Relaxed structures from a DFT study of cyclo[C(CH3)N(CH3)SiN(CH3)] adsorbed on Ir(111)

They can include metastable forms and reference structures, such as a clean host or a free molecule. Learned potentials proposed many of the starting structures, and made any amorphous part.

A slab (C4H9Ir96N2Si), relaxed in rev-vdW-DF2 with the first 64 atoms held:
112
Lattice="10.9144 0 0 -5.4572 9.4522 0 0 0 27.5" pbc="T T F"
Ir 1.364 0.788 6
Ir 4.093 0.788 6
Ir 6.822 0.788 6
Ir 9.55 0.788 6
Ir 0 3.151 6
Ir 2.729 3.151 6
Ir 5.457 3.151 6
Ir 8.186 3.151 6
Ir -1.364 5.514 6
Ir 1.364 5.514 6
Ir 4.093 5.514 6
Ir 6.822 5.514 6
Ir -2.729 7.877 6
Ir 0 7.877 6
Ir 2.729 7.877 6
Ir 5.457 7.877 6
Ir 0 0 8.228
Ir 2.729 0 8.228
Ir 5.457 0 8.228
Ir 8.186 0 8.228
Ir -1.364 2.363 8.228
Ir 1.364 2.363 8.228
Ir 4.093 2.363 8.228
Ir 6.822 2.363 8.228
Ir -2.729 4.726 8.228
Ir 0 4.726 8.228
Ir 2.729 4.726 8.228
Ir 5.457 4.726 8.228
Ir -4.093 7.089 8.228
Ir -1.364 7.089 8.228
Ir 1.364 7.089 8.228
Ir 4.093 7.089 8.228
Ir 0 1.575 10.456
Ir 2.729 1.575 10.456
Ir 5.457 1.575 10.456
Ir 8.186 1.575 10.456
Ir -1.364 3.938 10.456
Ir 1.364 3.938 10.456
Ir 4.093 3.938 10.456
Ir 6.822 3.938 10.456
Ir -2.729 6.301 10.456
Ir 0 6.301 10.456
Ir 2.729 6.301 10.456
Ir 5.457 6.301 10.456
Ir -4.093 8.665 10.456
Ir -1.364 8.665 10.456
Ir 1.364 8.665 10.456
Ir 4.093 8.665 10.456
Ir 1.364 0.788 12.684
Ir 4.093 0.788 12.684
Ir 6.822 0.788 12.684
Ir 9.55 0.788 12.684
Ir 0 3.151 12.684
Ir 2.729 3.151 12.684
Ir 5.457 3.151 12.684
Ir 8.186 3.151 12.684
Ir -1.364 5.514 12.684
Ir 1.364 5.514 12.684
Ir 4.093 5.514 12.684
Ir 6.822 5.514 12.684
Ir -2.729 7.877 12.684
Ir 0 7.877 12.684
Ir 2.729 7.877 12.684
Ir 5.457 7.877 12.684
Ir 8.194 0.02 14.914
Ir 1.366 2.36 14.894
Ir 4.1 2.362 14.892
Ir 6.837 2.359 14.905
Ir 9.545 2.357 14.903
Ir -0.013 4.714 14.92
Ir 2.731 4.731 14.885
Ir 5.48 4.716 14.92
Ir 8.191 4.712 14.923
Ir -4.081 7.076 14.909
Ir -1.37 7.072 14.913
Ir 1.364 7.09 14.899
Ir 4.101 7.09 14.905
Ir -2.722 9.443 14.893
Ir 0.009 9.447 14.895
Ir 5.457 9.448 14.894
Ir 0.045 1.536 17.064
Ir 5.437 1.542 17.064
Ir 2.742 1.568 17.075
Ir -1.273 3.898 17.13
Ir 1.407 3.939 17.068
Ir 4.075 3.937 17.066
Ir 6.754 3.906 17.134
Ir 0.044 6.319 17.088
Ir 2.737 6.303 17.075
Ir 5.434 6.321 17.084
Ir -4.083 8.665 17.079
Ir -1.348 8.661 17.077
Ir 1.377 8.669 17.082
Ir 4.1 8.668 17.085
Ir -2.721 6.35 17.19
Ir 8.199 1.589 17.252
Si -2.706 5.02 19.103
C 8.204 2.524 19.185
N -1.584 3.531 19.189
N 7.08 3.535 19.191
H 0.104 2.385 19.757
H 5.389 2.395 19.76
H 0.276 4.152 19.911
H 5.226 4.162 19.92
C -0.419 3.312 20.049
C 5.917 3.318 20.054
H 7.318 0.904 20.275
H 9.088 0.902 20.273
C 8.204 1.55 20.339
H -0.723 3.252 21.107
H 6.224 3.253 21.11
H 8.206 2.063 21.318

A slab (C4H9Ir96N2Si), relaxed in rev-vdW-DF2 with the first 64 atoms held:
112
Lattice="10.9144 0 0 -5.4572 9.4522 0 0 0 27.5" pbc="T T F"
Ir 1.364 0.788 6
Ir 4.093 0.788 6
Ir 6.822 0.788 6
Ir 9.55 0.788 6
Ir 0 3.151 6
Ir 2.729 3.151 6
Ir 5.457 3.151 6
Ir 8.186 3.151 6
Ir -1.364 5.514 6
Ir 1.364 5.514 6
Ir 4.093 5.514 6
Ir 6.822 5.514 6
Ir -2.729 7.877 6
Ir 0 7.877 6
Ir 2.729 7.877 6
Ir 5.457 7.877 6
Ir 0 0 8.228
Ir 2.729 0 8.228
Ir 5.457 0 8.228
Ir 8.186 0 8.228
Ir -1.364 2.363 8.228
Ir 1.364 2.363 8.228
Ir 4.093 2.363 8.228
Ir 6.822 2.363 8.228
Ir -2.729 4.726 8.228
Ir 0 4.726 8.228
Ir 2.729 4.726 8.228
Ir 5.457 4.726 8.228
Ir -4.093 7.089 8.228
Ir -1.364 7.089 8.228
Ir 1.364 7.089 8.228
Ir 4.093 7.089 8.228
Ir 0 1.575 10.456
Ir 2.729 1.575 10.456
Ir 5.457 1.575 10.456
Ir 8.186 1.575 10.456
Ir -1.364 3.938 10.456
Ir 1.364 3.938 10.456
Ir 4.093 3.938 10.456
Ir 6.822 3.938 10.456
Ir -2.729 6.301 10.456
Ir 0 6.301 10.456
Ir 2.729 6.301 10.456
Ir 5.457 6.301 10.456
Ir -4.093 8.665 10.456
Ir -1.364 8.665 10.456
Ir 1.364 8.665 10.456
Ir 4.093 8.665 10.456
Ir 1.364 0.788 12.684
Ir 4.093 0.788 12.684
Ir 6.822 0.788 12.684
Ir 9.55 0.788 12.684
Ir 0 3.151 12.684
Ir 2.729 3.151 12.684
Ir 5.457 3.151 12.684
Ir 8.186 3.151 12.684
Ir -1.364 5.514 12.684
Ir 1.364 5.514 12.684
Ir 4.093 5.514 12.684
Ir 6.822 5.514 12.684
Ir -2.729 7.877 12.684
Ir 0 7.877 12.684
Ir 2.729 7.877 12.684
Ir 5.457 7.877 12.684
Ir -1.351 2.364 14.891
Ir 1.369 2.362 14.902
Ir 4.091 2.357 14.898
Ir 6.83 2.358 14.883
Ir -2.716 4.739 14.907
Ir 0.006 4.746 14.909
Ir 2.725 4.728 14.896
Ir 5.461 4.73 14.898
Ir -4.079 7.09 14.932
Ir -1.36 7.087 14.903
Ir 1.35 7.074 14.909
Ir 4.097 7.085 14.902
Ir -5.439 9.442 14.901
Ir -2.722 9.44 14.932
Ir -0.005 9.435 14.907
Ir 2.734 9.441 14.891
Ir 0.01 1.569 17.078
Ir 2.736 1.614 17.083
Ir 5.486 1.593 17.063
Ir 8.201 1.567 17.076
Ir -1.342 3.892 17.06
Ir 1.376 3.942 17.088
Ir 4.102 3.933 17.081
Ir 6.821 3.905 17.063
Ir -2.723 6.218 17.13
Ir 2.731 6.29 17.088
Ir 5.427 6.276 17.083
Ir -1.289 8.702 17.13
Ir 1.416 8.669 17.06
Ir 4.104 8.659 17.078
Ir -4.112 8.675 17.195
Ir -0.004 6.304 17.268
N -2.278 6.318 19.181
C -0.844 6.789 19.19
Si -3.021 8.045 19.177
N -1.154 8.266 19.181
H -2.126 4.287 19.764
H 0.679 9.15 19.767
H 4.693 0.737 19.899
H 7.167 5.017 19.899
C -2.675 5.202 20.046
C -0.388 9.167 20.047
H 0.108 5.218 20.297
H 0.992 6.75 20.297
C -0.011 6.308 20.355
H -2.484 5.445 21.104
H -0.504 8.881 21.104
H -0.464 6.57 21.329
